Relaxed structures from a DFT study of the asymmetric 48.2° grain boundary (5 -7 1)/(-1 -1 1) (Σ15) in L12 Ni3Si

They can include metastable forms and reference structures, such as a clean host or a free molecule. Learned potentials proposed many of the starting structures, and made any amorphous part.

A form of the boundary (228 Ni and 76 Si atoms), relaxed in r2SCAN:
304
Lattice="8.4853 0 0.0019 4.2427 12.2475 -0.0033 -0.9652 -2.1801 30.8523" pbc="T T T"
Ni 4.975 5.132 0.22
Si 9.2 5.142 0.203
Ni 11.322 11.241 0.285
Ni 7.026 11.292 0.257
Ni 2.131 3.196 0.574
Si 6.382 3.185 0.576
Ni 4.266 9.297 0.593
Ni 8.456 9.328 0.579
Si 3.539 1.224 0.985
Ni 7.787 1.201 1
Ni 5.65 7.333 1.024
Ni 9.857 7.354 1.021
Ni 2.837 5.411 1.378
Ni 7.108 5.389 1.396
Si 4.939 11.506 1.411
Ni 9.173 11.535 1.387
Ni 8.509 3.405 1.807
Ni 4.23 3.469 1.841
Si 10.586 9.546 1.821
Ni 6.368 9.538 1.853
Ni 1.448 1.425 2.106
Ni 5.639 1.5 2.11
Ni 3.498 7.613 2.183
Si 7.776 7.6 2.171
Si 4.969 5.629 2.634
Ni 9.235 5.614 2.615
Ni 7.075 11.735 2.666
Ni 11.24 11.776 2.685
Si 2.165 3.687 2.98
Ni 6.374 3.684 2.982
Ni 4.2 9.818 2.991
Ni 8.543 9.825 2.993
Ni 3.534 1.714 3.383
Si 7.766 1.708 3.374
Ni 5.566 7.821 3.421
Ni 9.878 7.801 3.446
Ni 0.677 -0.222 3.781
Si 4.923 -0.244 3.817
Ni 2.913 5.877 3.806
Ni 7.109 5.929 3.79
Ni 8.506 3.936 4.18
Si 6.3 10.04 4.214
Ni 4.346 3.858 4.345
Ni 10.606 9.978 4.298
Ni 1.378 1.986 4.439
Ni 5.678 1.847 4.485
Ni 7.676 8.173 4.505
Si 3.516 8.03 4.595
Si 9.252 6.067 5.04
Ni 7.045 -0.029 5.118
Ni 2.772 0.055 5.075
Ni 5.031 6.088 5.101
Si 6.527 4.239 5.302
Ni 2.178 4.171 5.352
Ni 4.255 10.355 5.401
Ni 8.463 10.382 5.44
Si 3.464 2.115 5.763
Ni 7.724 2.196 5.759
Ni 9.678 8.203 5.847
Ni 5.563 8.309 5.867
Si 0.659 0.304 6.193
Ni 7.236 6.452 6.23
Ni 4.901 0.321 6.344
Ni 2.785 6.379 6.304
Ni 8.504 4.393 6.59
Si 4.163 4.579 6.609
Ni 6.272 10.618 6.596
Si 10.524 10.574 6.584
Ni 1.431 2.416 6.725
Ni 5.502 2.691 6.686
Ni 3.313 8.692 6.787
Si 7.653 8.697 6.761
Ni 7.123 0.465 7.59
Ni 5.077 6.463 7.752
Ni 3.036 0.189 8.144
Ni 9.367 6.234 8.12
Ni 3.302 2.673 8.182
Ni 9.612 8.801 8.226
Si 7.182 5.269 8.266
Ni 5.206 8.878 8.267
Ni 7.455 2.884 8.39
Ni 0.808 1.188 8.514
Si 5.163 1.365 8.508
Si 9.649 3.781 8.509
Ni 3.075 5.103 8.507
Ni 7.246 7.503 8.53
Ni 9.437 11.271 8.456
Ni 5.295 4.08 8.618
Si 3.005 7.42 8.562
Ni 7.416 9.991 8.576
Ni 11.676 10.316 8.586
Si 5.286 11.161 8.565
Ni 6.594 1.341 10.249
Ni 8.679 4.968 10.247
Si 2.357 1.372 10.326
Ni 4.522 7.423 10.292
Ni 0.066 -0.011 10.398
Ni 4.418 0.156 10.419
Ni 4.47 2.574 10.401
Ni 2.36 3.74 10.428
Ni 6.557 6.124 10.394
Ni 2.297 6.266 10.421
Ni 8.707 7.467 10.406
Si 6.609 8.669 10.419
Ni 10.867 8.731 10.429
Ni 6.598 11.232 10.449
Ni 8.725 2.496 10.473
Si 6.6 3.755 10.508
Ni 4.584 9.836 10.494
Ni 8.741 9.933 10.483
Si 10.744 11.119 10.496
Ni 4.412 5.012 10.566
Si 8.024 6.255 12.347
Ni 1.601 0.171 12.374
Ni 5.917 0.152 12.381
Si 8.013 1.341 12.42
Ni 3.762 1.355 12.435
Ni 1.661 2.6 12.45
Ni 5.892 2.572 12.392
Ni 8.013 3.836 12.4
Ni 10.112 5.036 12.412
Ni 5.888 7.501 12.375
Ni 10.124 7.498 12.447
Si 3.764 8.66 12.399
Ni 8.013 8.69 12.425
Si 8.024 11.151 12.441
Si 3.762 3.814 12.451
Ni 5.892 5.051 12.48
Ni 3.763 6.306 12.456
Ni 10.133 9.926 12.471
Ni 5.941 9.963 12.47
Ni 3.772 11.099 12.455
Ni 3.019 0.101 14.398
Ni 7.288 0.127 14.417
Ni 0.928 1.35 14.403
Si 5.17 1.359 14.429
Ni 7.293 2.568 14.393
Ni 5.176 3.786 14.429
Si 9.426 3.803 14.42
Ni 3.049 5.015 14.409
Ni 7.313 5.008 14.446
Ni 9.419 6.241 14.421
Si 5.174 6.257 14.429
Ni 7.29 7.446 14.393
Ni 5.179 8.694 14.424
Si 9.423 8.696 14.436
Si 5.172 11.15 14.425
Ni 9.419 11.18 14.42
Ni 3.061 2.558 14.452
Ni 3.054 7.473 14.467
Ni 7.33 9.896 14.458
Ni 11.539 9.916 14.454
Ni 2.351 -1.123 16.432
Si 6.597 -1.094 16.427
Ni 0.23 0.141 16.398
Ni 4.439 0.161 16.393
Si 2.347 1.361 16.416
Ni 6.591 1.363 16.428
Ni 8.715 2.583 16.385
Ni 2.351 3.816 16.431
Si 6.596 3.8 16.423
Ni 4.456 5.049 16.405
Ni 8.721 5.041 16.443
Si 2.344 6.254 16.432
Ni 6.593 6.271 16.423
Ni 8.709 7.499 16.4
Si 6.6 8.698 16.423
Ni 10.841 8.707 16.448
Ni 4.481 9.93 16.435
Ni 4.479 2.611 16.458
Ni 4.477 7.489 16.459
Ni 8.751 9.956 16.454
Si 3.745 -1.094 18.411
Ni 7.997 -1.042 18.397
Ni 1.636 0.131 18.381
Ni 5.828 0.094 18.382
Ni 3.756 1.366 18.427
Ni 1.645 2.559 18.405
Ni 8.006 3.751 18.395
Ni 1.657 5.02 18.44
Ni 5.877 5.006 18.372
Si 8.008 6.243 18.401
Ni 10.109 7.456 18.402
Si 3.757 8.716 18.432
Ni 8.008 8.701 18.417
Si 8.005 1.396 18.453
Ni 5.881 2.556 18.477
Si 3.746 3.801 18.505
Ni 3.756 6.221 18.451
Ni 5.877 7.485 18.459
Ni 5.853 9.905 18.471
Ni 10.168 9.886 18.478
Ni 7.358 5.045 20.286
Si 5.17 6.302 20.344
Ni 5.172 -1.175 20.403
Si 1.026 -1.062 20.356
Ni 3.029 0.124 20.369
Ni 7.186 0.221 20.357
Ni 0.903 1.325 20.423
Si 5.161 1.388 20.432
Ni 3.063 2.59 20.445
Ni 9.473 3.791 20.431
Ni 9.409 6.317 20.424
Ni 3.045 7.561 20.379
Ni 7.351 9.901 20.433
Ni 5.212 3.933 20.458
Ni 7.299 7.483 20.451
Si 9.412 8.685 20.526
Ni 11.704 10.068 20.454
Ni 7.247 2.634 20.559
Ni 3.09 5.089 20.605
Ni 5.176 8.715 20.603
Ni 6.475 5.977 22.233
Si 6.484 -1.104 22.287
Ni 0.094 -0.259 22.266
Ni 4.353 0.066 22.276
Ni 4.524 2.554 22.322
Si 8.764 2.637 22.29
Ni 8.695 4.954 22.345
Si 2.12 6.276 22.343
Si 6.606 8.691 22.344
Ni 10.961 8.869 22.338
Ni 2.332 -1.214 22.396
Ni 4.315 7.173 22.462
Ni 6.563 1.179 22.585
Ni 2.158 1.255 22.626
Si 4.588 4.788 22.586
Ni 2.403 3.823 22.731
Ni 8.467 7.384 22.67
Ni 8.733 9.868 22.708
Ni 6.693 3.594 23.1
Ni 4.646 9.591 23.261
Si 4.117 1.36 24.09
Ni 8.456 1.365 24.065
Ni 10.338 7.641 24.127
Si 7.606 5.477 24.243
Ni 6.267 7.365 24.166
Ni 5.498 -0.561 24.255
Si 1.246 -0.517 24.267
Ni 3.265 5.664 24.261
Ni 8.985 3.678 24.548
Ni 6.868 9.736 24.508
Ni 4.534 3.605 24.621
Si 11.11 9.753 24.659
Ni 6.207 1.748 24.985
Ni 2.092 1.854 25.005
Ni 4.045 7.861 25.093
Si 8.305 7.942 25.088
Ni 3.306 -0.325 25.412
Ni 7.514 -0.298 25.451
Si 5.242 5.818 25.549
Ni 9.592 5.886 25.5
Ni 4.724 10.086 25.733
Si 2.518 3.99 25.811
Ni 6.739 3.969 25.751
Ni 8.998 10.002 25.777
Ni 4.094 1.884 26.347
Si 8.254 2.026 26.256
Ni 10.392 8.071 26.413
Ni 6.092 8.21 26.367
Ni 7.424 6.199 26.507
Si 5.469 0.017 26.637
Ni 1.164 0.079 26.553
Ni 3.263 6.121 26.672
Ni 8.856 4.179 27.045
Si 6.847 10.301 27.035
Ni 4.661 4.128 27.062
Ni 11.093 10.278 27.071
Ni 6.203 2.236 27.431
Ni 1.892 2.256 27.406
Si 4.004 8.349 27.477
Ni 8.236 8.343 27.469
Ni 3.226 0.232 27.858
Ni 7.57 0.238 27.861
Ni 5.396 6.373 27.87
Si 9.605 6.37 27.871
Ni 0.529 -1.72 28.167
Ni 4.695 -1.679 28.186
Ni 2.535 4.442 28.237
Si 6.8 4.428 28.217
Ni 8.272 2.444 28.669
Si 3.994 2.456 28.681
Ni 6.13 8.557 28.742
Ni 10.322 8.632 28.745
Si 1.183 0.511 29.031
Ni 5.402 0.518 28.999
Ni 7.54 6.588 29.011
Ni 3.261 6.652 29.045
Si 6.831 -1.449 29.44
Ni 2.597 -1.478 29.465
Ni 8.932 4.646 29.474
Ni 4.661 4.668 29.456
Ni 1.913 2.703 29.831
Ni 6.12 2.724 29.828
Si 8.231 8.833 29.867
Ni 3.982 8.855 29.851
Ni 3.313 0.728 30.273
Ni 7.504 0.759 30.259
Si 5.387 6.872 30.276
Ni 9.638 6.861 30.278
Ni 0.447 -1.184 30.567
Ni 4.744 -1.235 30.595
Si 2.569 4.914 30.649
Ni 6.794 4.924 30.632

A form of the boundary (228 Ni and 76 Si atoms), relaxed in r2SCAN:
304
Lattice="8.4853 0 0.0038 4.2427 12.2475 -0.0031 -0.8586 -2.351 30.9063" pbc="T T T"
Ni 4.975 5.132 0.215
Si 9.196 5.141 0.205
Ni 11.321 11.248 0.291
Ni 7.021 11.272 0.25
Ni 2.116 3.201 0.538
Si 6.371 3.176 0.575
Ni 4.288 9.322 0.6
Ni 8.469 9.324 0.626
Si 3.546 1.225 0.974
Ni 7.792 1.192 1.018
Ni 5.65 7.344 1.01
Ni 9.851 7.333 1.02
Ni 2.839 5.398 1.383
Ni 7.105 5.395 1.399
Si 4.944 11.508 1.416
Ni 9.166 11.549 1.386
Ni 4.227 3.422 1.772
Ni 8.506 3.403 1.8
Si 10.591 9.554 1.84
Ni 6.382 9.536 1.884
Ni 1.469 1.432 2.089
Ni 5.658 1.483 2.156
Ni 3.49 7.625 2.157
Si 7.77 7.59 2.18
Si 4.963 5.637 2.603
Ni 9.222 5.603 2.622
Ni 7.079 11.744 2.678
Ni 11.231 11.749 2.701
Si 2.143 3.683 2.955
Ni 6.366 3.685 2.958
Ni 4.212 9.816 3.011
Ni 8.564 9.86 3.03
Ni 3.549 1.708 3.387
Si 7.765 1.713 3.382
Ni 5.564 7.804 3.41
Ni 9.856 7.814 3.432
Ni 0.681 -0.199 3.772
Ni 2.883 5.916 3.797
Ni 7.094 5.915 3.802
Si 4.924 -0.217 3.856
Ni 4.278 3.924 4.156
Ni 8.441 3.926 4.196
Si 6.324 10.076 4.229
Ni 1.384 2.002 4.41
Ni 10.627 9.953 4.357
Si 3.513 8.009 4.548
Ni 7.661 8.179 4.498
Ni 5.674 1.934 4.551
Si 9.251 6.036 5.028
Ni 7.027 -0.007 5.114
Ni 2.783 0.122 5.126
Ni 4.995 6.091 5.07
Ni 2.147 4.181 5.286
Si 6.388 4.222 5.36
Ni 4.293 10.412 5.407
Ni 8.476 10.372 5.477
Si 3.613 2.244 5.766
Ni 7.806 2.166 5.768
Ni 5.555 8.316 5.832
Ni 9.651 8.127 5.855
Si 0.671 0.302 6.207
Ni 7.237 6.426 6.22
Ni 2.832 6.326 6.311
Ni 4.903 0.302 6.377
Ni 4.241 4.362 6.545
Ni 8.512 4.346 6.586
Ni 6.306 10.623 6.614
Si 10.55 10.611 6.607
Ni 1.562 2.369 6.701
Ni 3.297 8.725 6.674
Si 7.623 8.661 6.762
Ni 5.729 2.537 6.857
Ni 7.151 0.458 7.633
Ni 5.169 6.384 7.679
Ni 9.45 6.206 8.101
Ni 3.076 0.132 8.235
Ni 5.238 8.797 8.245
Ni 9.642 8.755 8.209
Ni 3.374 2.674 8.25
Si 7.25 5.244 8.27
Si 9.776 3.792 8.427
Si 3.128 7.485 8.45
Ni 0.864 1.155 8.516
Ni 7.58 2.892 8.48
Ni 9.47 11.206 8.488
Si 5.157 1.265 8.582
Ni 3.186 5.186 8.606
Ni 7.341 7.46 8.561
Ni 7.449 9.941 8.58
Ni 11.704 10.227 8.603
Si 5.311 11.093 8.583
Ni 5.38 4.065 8.693
Ni 8.762 4.871 10.226
Ni 6.653 1.262 10.278
Ni 4.532 7.288 10.255
Ni 0.121 -0.102 10.396
Si 2.414 1.279 10.352
Ni 4.528 2.493 10.443
Ni 2.406 3.656 10.416
Ni 6.614 6.038 10.405
Ni 8.818 7.324 10.426
Si 6.659 8.594 10.424
Ni 10.921 8.59 10.417
Ni 4.47 0.058 10.481
Ni 8.8 2.393 10.531
Si 2.376 6.149 10.544
Ni 4.625 9.723 10.515
Ni 8.798 9.817 10.48
Si 10.793 11.04 10.515
Ni 6.644 11.128 10.475
Si 6.671 3.666 10.555
Ni 4.461 4.907 10.653
Ni 1.661 0.105 12.384
Ni 5.98 0.068 12.418
Ni 5.966 2.491 12.425
Ni 8.086 3.771 12.432
Ni 10.182 4.968 12.402
Si 8.051 6.173 12.378
Ni 5.931 7.436 12.36
Si 3.82 8.602 12.434
Ni 8.069 8.601 12.433
Ni 3.83 1.275 12.479
Si 8.071 1.257 12.451
Ni 1.736 2.537 12.491
Si 3.823 3.699 12.506
Ni 5.957 4.981 12.523
Ni 3.829 6.244 12.495
Ni 10.189 7.416 12.468
Ni 10.196 9.842 12.471
Ni 5.998 9.888 12.496
Ni 3.834 11.028 12.473
Si 8.082 11.053 12.462
Ni 3.074 0.005 14.42
Ni 0.988 1.258 14.429
Ni 7.357 2.478 14.422
Ni 3.098 4.921 14.428
Ni 9.467 6.145 14.429
Ni 7.336 7.352 14.396
Ni 5.229 8.603 14.439
Si 5.229 11.063 14.449
Ni 9.473 11.087 14.441
Ni 7.347 0.038 14.454
Si 5.232 1.269 14.464
Ni 3.122 2.462 14.507
Ni 5.234 3.691 14.458
Si 9.485 3.711 14.463
Ni 7.369 4.915 14.488
Si 5.232 6.172 14.463
Ni 3.1 7.387 14.495
Si 9.477 8.618 14.454
Ni 7.384 9.802 14.487
Ni 11.592 9.831 14.471
Ni 0.291 0.053 16.435
Ni 4.499 0.082 16.419
Ni 8.783 2.497 16.41
Si 6.651 3.712 16.443
Ni 4.514 4.969 16.418
Si 2.398 6.173 16.443
Ni 6.649 6.193 16.448
Ni 8.761 7.422 16.399
Si 6.651 8.615 16.441
Ni 2.41 -1.203 16.464
Si 6.654 -1.179 16.457
Si 2.407 1.266 16.452
Ni 6.654 1.281 16.467
Ni 4.547 2.531 16.509
Ni 2.417 3.739 16.476
Ni 8.785 4.963 16.478
Ni 4.526 7.406 16.484
Ni 10.895 8.626 16.477
Ni 4.536 9.846 16.452
Ni 8.809 9.879 16.486
Si 3.801 -1.17 18.443
Ni 8.049 -1.144 18.433
Ni 1.688 0.042 18.435
Ni 5.885 -0.004 18.41
Ni 1.695 2.468 18.438
Ni 8.054 3.64 18.411
Ni 5.926 4.903 18.383
Si 8.06 6.185 18.4
Ni 10.147 7.347 18.414
Ni 8.054 8.608 18.426
Ni 3.814 1.283 18.473
Si 8.063 1.282 18.472
Ni 5.952 2.448 18.545
Si 3.832 3.71 18.528
Ni 1.701 4.916 18.504
Ni 3.797 6.113 18.473
Ni 5.917 7.393 18.48
Si 3.812 8.627 18.455
Ni 5.903 9.816 18.488
Ni 10.222 9.779 18.522
Ni 7.422 4.977 20.252
Si 1.09 -1.156 20.391
Ni 5.239 -1.244 20.43
Ni 3.085 0.067 20.426
Ni 7.258 0.161 20.39
Si 9.507 3.735 20.362
Si 5.212 6.218 20.351
Ni 3.083 7.491 20.374
Ni 7.413 9.826 20.425
Ni 0.962 1.294 20.489
Si 5.224 1.29 20.482
Ni 3.065 2.56 20.48
Ni 5.269 3.846 20.501
Ni 9.477 6.228 20.489
Ni 7.356 7.391 20.463
Ni 11.762 9.986 20.51
Ni 5.231 8.622 20.628
Si 9.47 8.605 20.554
Ni 7.351 2.596 20.651
Ni 3.121 5.012 20.68
Ni 6.503 5.819 22.213
Si 6.572 -1.209 22.323
Ni 0.179 -0.343 22.302
Ni 4.434 -0.057 22.326
Ni 4.542 2.424 22.344
Ni 8.698 4.698 22.3
Si 6.726 8.619 22.324
Ni 2.413 -1.322 22.418
Ni 4.303 6.992 22.426
Ni 11.019 8.729 22.39
Si 8.755 2.399 22.456
Si 2.107 6.092 22.479
Si 4.633 4.64 22.636
Ni 2.241 1.129 22.697
Ni 6.645 1.086 22.66
Ni 8.509 7.21 22.656
Ni 8.807 9.752 22.671
Ni 2.433 3.678 22.805
Ni 6.714 3.5 23.226
Ni 4.732 9.426 23.273
Ni 6.154 7.347 24.049
Si 4.26 1.223 24.144
Ni 8.586 1.159 24.232
Ni 10.321 7.514 24.205
Si 1.334 -0.727 24.299
Ni 5.577 -0.739 24.292
Ni 3.371 5.538 24.32
Ni 7.642 5.522 24.361
Ni 6.98 9.582 24.529
Ni 9.051 3.558 24.595
Ni 4.646 3.458 24.686
Si 11.212 9.582 24.698
Ni 6.329 1.568 25.073
Ni 2.232 1.757 25.051
Si 8.27 7.64 25.139
Ni 4.077 7.718 25.138
Ni 3.407 -0.488 25.429
Ni 7.59 -0.528 25.499
Si 5.496 5.662 25.546
Ni 9.736 5.703 25.619
Ni 6.888 3.793 25.835
Ni 9.1 9.762 25.78
Ni 4.856 9.891 25.791
Si 2.632 3.848 25.878
Ni 4.222 1.705 26.408
Si 8.37 1.875 26.358
Ni 6.209 7.95 26.355
Ni 1.256 -0.069 26.549
Ni 10.499 7.882 26.496
Si 5.559 -0.192 26.676
Ni 3.443 5.958 26.71
Ni 7.605 5.96 26.75
Si 6.959 10.101 27.049
Ni 4.789 3.969 27.103
Ni 9 3.967 27.109
Ni 11.202 10.083 27.134
Ni 2.028 2.07 27.474
Ni 6.319 2.079 27.496
Si 4.118 8.171 27.524
Ni 8.334 8.176 27.519
Ni 3.319 0.024 27.876
Ni 7.671 0.068 27.895
Ni 5.517 6.198 27.947
Si 9.741 6.2 27.951
Ni 0.652 -1.865 28.205
Ni 4.804 -1.86 28.227
Si 6.92 4.246 28.302
Ni 2.661 4.281 28.283
Si 4.113 2.294 28.726
Ni 8.393 2.259 28.749
Ni 6.225 8.401 28.75
Ni 10.415 8.452 28.816
Ni 5.501 0.348 29.021
Si 1.292 0.33 29.066
Ni 3.377 6.481 29.106
Ni 7.656 6.462 29.134
Ni 2.717 -1.665 29.52
Si 6.939 -1.624 29.489
Ni 4.778 4.489 29.507
Ni 9.045 4.486 29.523
Ni 6.233 2.54 29.895
Ni 2.032 2.551 29.885
Ni 4.091 8.692 29.888
Si 8.337 8.659 29.932
Ni 3.414 0.56 30.28
Ni 7.595 0.562 30.306
Si 5.512 6.708 30.331
Ni 9.767 6.683 30.368
Ni 0.562 -1.364 30.614
Ni 4.863 -1.388 30.656
Si 2.687 4.743 30.701
Ni 6.908 4.752 30.69

A form of the boundary (228 Ni and 76 Si atoms), relaxed in r2SCAN:
304
Lattice="8.4853 0 -0.0097 4.2427 12.2475 -0.0081 0.0438 0.5856 30.8377" pbc="T T T"
Ni 0 0 0
Ni 4.243 0 0
Si 2.121 6.124 0
Ni 6.364 6.124 0
Ni 3.541 4.159 0.426
Si 7.779 4.171 0.41
Ni 5.654 10.29 0.402
Ni 9.903 10.285 0.403
Si 4.949 2.201 0.797
Ni 9.19 2.206 0.796
Ni 7.065 8.331 0.765
Ni 11.319 8.315 0.769
Si 2.127 0.244 1.202
Ni 6.374 0.237 1.213
Ni 4.24 6.359 1.216
Ni 8.471 6.377 1.208
Ni 5.672 4.43 1.632
Ni 9.893 4.418 1.61
Ni 7.781 10.539 1.589
Si 12.025 10.528 1.582
Ni 2.805 2.448 2.023
Ni 7.063 2.454 1.989
Ni 4.953 8.547 2.004
Si 9.19 8.569 1.976
Ni 4.245 0.504 2.387
Ni 8.508 0.507 2.404
Si 6.359 6.613 2.412
Ni 10.59 6.625 2.385
Si 3.537 4.649 2.827
Ni 7.794 4.659 2.838
Ni 5.66 10.764 2.788
Ni 9.873 10.798 2.834
Ni 7.097 8.807 3.149
Ni 11.299 8.828 3.126
Ni 4.924 2.713 3.18
Si 9.196 2.695 3.168
Ni 2.153 0.706 3.632
Si 6.373 0.73 3.619
Ni 4.181 6.832 3.651
Ni 8.49 6.843 3.652
Ni 9.976 4.916 3.999
Si 7.8 11.018 4.003
Ni 12.009 11.042 3.954
Ni 5.658 4.91 4.058
Ni 7.032 2.909 4.369
Ni 9.193 9.046 4.393
Si 4.952 9.055 4.383
Ni 2.819 2.891 4.467
Ni 4.31 0.962 4.788
Ni 8.529 0.998 4.813
Si 10.594 7.097 4.809
Ni 6.329 7.151 4.765
Si 7.749 5.127 5.208
Ni 5.649 11.228 5.168
Ni 3.59 5.05 5.338
Ni 9.97 11.212 5.331
Si 4.952 3.099 5.535
Ni 9.119 3.215 5.499
Ni 11.371 9.225 5.464
Ni 7.041 9.317 5.522
Si 2.129 1.188 6.111
Ni 6.43 1.218 6.056
Ni 4.214 7.337 6.074
Ni 8.392 7.36 6.08
Si 12.146 11.565 6.264
Ni 9.903 5.445 6.395
Ni 7.791 11.572 6.364
Ni 5.759 5.592 6.481
Si 9.108 9.441 6.72
Ni 6.971 3.44 6.797
Ni 2.601 3.332 6.911
Ni 4.909 9.488 6.894
Ni 4.211 1.541 7.263
Ni 8.515 1.513 7.306
Ni 10.538 7.683 7.257
Si 6.323 7.684 7.364
Ni 5.562 11.724 7.534
Ni 7.805 5.635 7.62
Si 3.407 5.729 7.558
Ni 11.078 10.104 7.591
Si 9.801 12.032 7.566
Si 9.039 3.713 7.716
Ni 4.771 3.874 7.664
Ni 7.175 9.865 7.806
Ni 4.172 7.698 8.612
Ni 8.388 7.814 8.771
Ni 2.157 1.479 8.906
Ni 6.363 1.567 9.035
Ni 2.175 3.969 9.345
Ni 6.541 4.025 9.287
Ni 4.244 10.189 9.32
Ni 4.226 0.224 9.402
Si 8.505 0.284 9.361
Si 4.192 2.649 9.417
Ni 10.506 6.433 9.362
Ni 6.357 6.451 9.389
Ni 4.278 5.218 9.55
Ni 6.15 8.792 9.547
Ni 10.541 8.857 9.496
Ni 8.547 2.637 9.566
Si 8.561 10.113 9.57
Ni 6.43 11.239 9.619
Ni 10.63 11.374 9.57
Si 8.511 5.259 9.659
Ni 5.625 2.773 11.246
Ni 1.383 0.419 11.322
Ni 3.48 1.545 11.335
Ni 3.612 8.858 11.347
Ni 7.819 8.862 11.333
Si 5.611 0.322 11.409
Ni 7.633 1.462 11.396
Si 1.435 2.782 11.416
Ni 3.522 3.972 11.446
Si 5.691 5.208 11.406
Ni 9.922 5.185 11.428
Ni 3.513 6.439 11.424
Ni 7.832 6.477 11.418
Si 9.948 7.648 11.415
Ni 12.094 11.297 11.447
Ni 7.756 3.952 11.463
Ni 5.674 7.572 11.495
Si 5.646 10.068 11.462
Ni 9.95 10.09 11.51
Ni 7.806 11.357 11.527
Ni 4.965 1.507 13.342
Si 2.832 0.301 13.429
Ni 7.083 0.254 13.437
Ni 0.684 1.535 13.365
Ni 2.841 2.727 13.416
Si 7.071 2.727 13.408
Ni 4.987 3.945 13.391
Ni 9.205 3.968 13.434
Si 2.85 5.196 13.421
Ni 7.077 5.216 13.418
Ni 4.921 6.398 13.446
Ni 9.213 6.41 13.425
Si 7.063 7.643 13.433
Ni 2.828 7.671 13.406
Ni 9.17 8.839 13.417
Ni 4.943 8.87 13.431
Ni 7.081 10.054 13.419
Si 11.344 10.082 13.422
Ni 5.014 11.345 13.418
Ni 9.213 11.295 13.48
Ni 2.105 1.498 15.377
Ni 6.339 1.529 15.394
Si 4.241 2.741 15.398
Ni 8.479 2.716 15.41
Ni 2.127 3.948 15.427
Ni 6.375 3.969 15.406
Ni 4.244 5.174 15.416
Si 8.492 5.187 15.416
Ni 6.368 6.412 15.419
Ni 10.611 6.412 15.409
Si 4.245 7.638 15.422
Ni 8.492 7.651 15.422
Ni 6.362 8.856 15.431
Ni 10.61 8.877 15.411
Ni 4.257 10.108 15.428
Si 8.496 10.084 15.439
Ni 6.398 11.296 15.444
Ni 8.49 12.536 15.411
Si 12.732 12.536 15.401
Ni 10.632 11.327 15.461
Ni 3.523 1.53 17.357
Ni 7.723 1.48 17.42
Si 1.392 2.743 17.416
Ni 5.656 2.771 17.419
Ni 3.567 3.985 17.421
Ni 7.794 3.955 17.407
Si 5.674 5.182 17.405
Ni 9.909 5.154 17.432
Ni 3.523 6.415 17.413
Ni 7.816 6.427 17.392
Ni 5.66 7.608 17.42
Si 9.887 7.629 17.416
Ni 3.532 8.856 17.404
Ni 7.749 8.88 17.447
Si 5.666 10.098 17.43
Ni 9.896 10.098 17.422
Si 9.905 12.523 17.409
Ni 5.654 12.571 17.401
Ni 7.771 11.318 17.496
Ni 12.053 11.29 17.473
Ni 4.93 1.468 19.31
Ni 2.787 2.735 19.328
Ni 7.063 5.253 19.343
Ni 0.643 1.528 19.391
Si 7.09 2.756 19.376
Si 2.789 5.177 19.423
Ni 4.905 6.348 19.42
Ni 9.224 6.385 19.414
Ni 2.814 7.64 19.41
Si 7.046 7.617 19.432
Ni 4.98 8.873 19.375
Ni 9.215 8.853 19.392
Si 11.301 10.043 19.422
Ni 5.103 11.362 19.442
Si 7.125 12.503 19.429
Ni 4.917 3.962 19.505
Ni 9.125 3.966 19.491
Ni 9.256 11.28 19.503
Ni 11.354 12.406 19.516
Ni 7.111 10.052 19.591
Ni 6.306 1.585 21.219
Si 4.226 7.565 21.179
Ni 2.106 1.451 21.268
Si 4.176 2.712 21.268
Ni 2.195 3.968 21.341
Ni 6.587 4.033 21.291
Ni 8.458 7.607 21.288
Ni 4.19 10.187 21.272
Ni 6.38 6.373 21.448
Si 8.545 10.175 21.421
Ni 8.511 12.6 21.435
Ni 8.493 2.636 21.518
Ni 2.231 6.392 21.476
Ni 10.561 8.855 21.492
Si 12.717 12.541 21.467
Ni 6.196 8.8 21.551
Ni 6.374 11.257 21.803
Ni 10.58 11.345 21.931
Ni 4.349 5.01 22.067
Ni 8.564 5.127 22.226
Ni 5.561 2.96 23.032
Si 3.697 9.111 23.122
Ni 1.658 2.72 23.246
Ni 4.932 7.19 23.218
Ni 7.966 8.95 23.174
Si 2.936 0.793 23.272
Ni 7.175 1.101 23.304
Si 9.33 7.096 23.28
Si 6.414 5.141 23.474
Ni 4.221 11.312 23.532
Ni 2.199 5.142 23.581
Ni 8.526 11.284 23.575
Ni 7.827 3.337 23.944
Ni 10.135 9.493 23.927
Ni 5.765 9.385 24.041
Si 3.628 3.383 24.118
Ni 6.978 7.233 24.357
Ni 2.834 7.38 24.443
Ni 4.946 1.253 24.474
Si 0.591 1.26 24.574
Si 10.608 11.637 24.727
Ni 4.345 5.465 24.758
Ni 8.523 5.487 24.764
Ni 6.306 11.606 24.782
Ni 5.695 3.508 25.316
Ni 3.617 9.61 25.339
Si 7.784 9.725 25.303
Ni 1.365 3.6 25.374
Ni 2.767 1.613 25.507
Ni 9.147 7.774 25.5
Si 4.987 7.698 25.63
Ni 7.087 1.597 25.67
Si 2.143 5.727 26.029
Ni 4.208 11.827 26.025
Ni 6.408 5.674 26.073
Ni 8.427 11.863 26.05
Ni 3.543 3.779 26.444
Ni 9.918 9.934 26.371
Si 7.785 3.769 26.454
Ni 5.705 9.915 26.469
Si 4.937 1.807 26.835
Ni 2.76 7.909 26.839
Ni 7.079 7.914 26.78
Ni 0.727 1.783 26.884
Ni 4.247 5.982 27.186
Ni 8.556 5.993 27.187
Si 6.363 12.095 27.219
Ni 10.584 12.118 27.206
Ni 1.438 3.996 27.712
Ni 5.639 4.018 27.689
Si 3.54 10.13 27.67
Ni 7.813 10.111 27.657
Ni 2.864 2.026 28.004
Ni 4.943 8.166 28
Si 9.2 8.175 28.01
Ni 7.076 2.061 28.05
Si 6.378 6.212 28.426
Ni 4.229 12.318 28.434
Ni 2.147 6.2 28.452
Ni 8.492 12.321 28.45
Ni 7.783 4.278 28.834
Ni 5.674 10.371 28.849
Ni 9.932 10.377 28.815
Si 3.547 4.256 28.862
Ni 4.955 2.285 29.249
Ni 2.843 8.407 29.228
Ni 7.065 8.394 29.206
Si 0.712 2.297 29.256
Ni 4.265 6.448 29.629
Ni 8.497 6.465 29.621
Ni 6.363 12.587 29.625
Si 10.61 12.58 29.635
Ni 3.547 10.619 30.042
Si 7.788 10.623 30.041
Ni 1.418 4.51 30.069
Ni 5.671 4.494 30.073
Ni 2.833 2.539 30.435
Ni 7.083 2.535 30.436
Si 4.958 8.654 30.427
Ni 9.195 8.666 30.412
